Relaxed structures from a DFT study of gaseous CH3CF3; name: 1,1,1-trifluoroethane

They can include metastable forms and fragments. An ion may have rearranged or come apart. Learned potentials proposed many of the starting structures.

The neutral form of the molecule with SMILES CC(F)(F)F (2 C, 3 F and 3 H atoms, singlet), relaxed in ωB97X-D3(BJ):
8
pbc="F F F"
C -0.798 -0.101 0.04
C 0.692 0.088 -0.035
F 1.345 -0.75 0.794
F 1.054 1.341 0.303
F 1.163 -0.139 -1.277
H -1.132 0.093 1.059
H -1.044 -1.126 -0.24
H -1.281 0.595 -0.645

The cation of the molecule with SMILES CC(F)(F)F (2 C, 3 F and 3 H atoms, charge +1, doublet), relaxed in ωB97X-D3(BJ):
8
pbc="F F F"
C -1.017 -0.121 0.055
C 0.935 0.11 -0.051
F 1.351 -0.756 0.793
F 1.071 1.335 0.292
F 1.163 -0.154 -1.282
H -1.138 0.116 1.111
H -1.065 -1.166 -0.244
H -1.3 0.635 -0.675
